Relaxed structures: R-3m KYS2(10-14) on Fm-3m PbS(100)

1 cell of KYS2(10-14) on 2 of PbS(100), with [1-210] along [011]; the film is strained by +4.4% and −2.6% in the plane and +0.0% along its normal. The learned potential PET-MAD placed the film on the substrate, for up to three pairs of terminations. DFT then relaxed up to 6 Å on each side of the interface, with the rest of the substrate held and the rest of the film rigid, and the same atoms of each slab alone.

The interface (7 K, 16 Pb, 30 S and 7 Y atoms), relaxed in r2SCAN+rVV10:
60
Lattice="4.2033 0 0 0 8.4066 0 0 0 56" pbc="T T F"
Pb 2.106 2.104 7.232
Pb 2.106 6.307 7.232
S 0.006 0.008 7.278
S 0.006 4.211 7.278
S 2.107 2.099 10.009
S 2.107 6.302 10.009
Pb 0.003 4.201 10.053
Pb 0.003 8.404 10.053
S 0 0 13.162
Pb 2.102 2.102 13.162
S 0 4.203 13.162
Pb 2.102 6.305 13.162
Pb 0 0 16.134
S 2.102 2.102 16.134
Pb 0 4.203 16.134
S 2.102 6.305 16.134
S 0 0 19.106
Pb 2.102 2.102 19.106
S 0 4.203 19.106
Pb 2.102 6.305 19.106
Pb 0 0 22.079
S 2.102 2.102 22.079
Pb 0 4.203 22.079
S 2.102 6.305 22.079
S 4.203 0.011 25.008
Pb 2.095 2.082 25.038
S 4.202 4.185 25.104
Pb 2.094 6.32 25.081
Pb 4.192 4.235 28.02
S 2.092 6.301 27.966
Pb 4.191 8.386 28.074
S 2.092 2.127 28.185
S 4.188 0.21 30.893
Y 2.086 2.008 30.968
K 2.09 6.238 31.031
S 4.186 3.86 31.138
S 2.086 2.03 33.714
Y 4.187 3.846 33.911
K 4.191 8.06 33.95
S 2.085 5.672 34.107
S 4.187 3.817 36.654
K 2.085 1.444 36.845
Y 2.085 5.648 36.845
S 4.186 7.48 37.038
S 2.086 5.646 39.592
K 4.186 3.274 39.784
Y 4.186 7.477 39.783
S 2.084 0.903 39.976
S 4.187 7.476 42.531
Y 2.085 0.9 42.722
K 2.085 5.103 42.722
S 4.186 2.732 42.915
S 2.086 0.886 45.482
Y 4.186 2.683 45.674
K 4.188 6.952 45.67
S 2.084 4.554 45.758
S 4.188 2.789 48.406
Y 2.083 4.673 48.386
K 2.088 0.374 48.767
S 4.187 6.349 48.768

The strained slab of R-3m KYS2(10-14) alone (7 K, 14 S and 7 Y atoms), relaxed in r2SCAN+rVV10:
28
Lattice="4.2033 0 0 0 8.4066 0 0 0 32" pbc="T T F"
S 4.188 0.213 7.017
K 2.087 6.18 7.016
Y 2.086 1.895 7.403
S 4.188 3.768 7.38
S 2.086 2.001 10.022
Y 4.189 3.869 10.117
K 4.189 8.01 10.123
S 2.086 5.665 10.3
S 4.187 3.817 12.872
K 2.085 1.444 13.063
Y 2.085 5.648 13.063
S 4.186 7.48 13.256
S 2.086 5.646 15.81
K 4.186 3.274 16.001
Y 4.186 7.477 16.001
S 2.084 0.903 16.194
S 4.187 7.476 18.749
Y 2.085 0.9 18.94
K 2.085 5.103 18.94
S 4.186 2.732 19.133
S 2.086 0.886 21.7
Y 4.186 2.683 21.892
K 4.188 6.952 21.887
S 2.084 4.554 21.976
S 4.188 2.789 24.624
Y 2.083 4.673 24.603
K 2.088 0.374 24.985
S 4.187 6.349 24.986
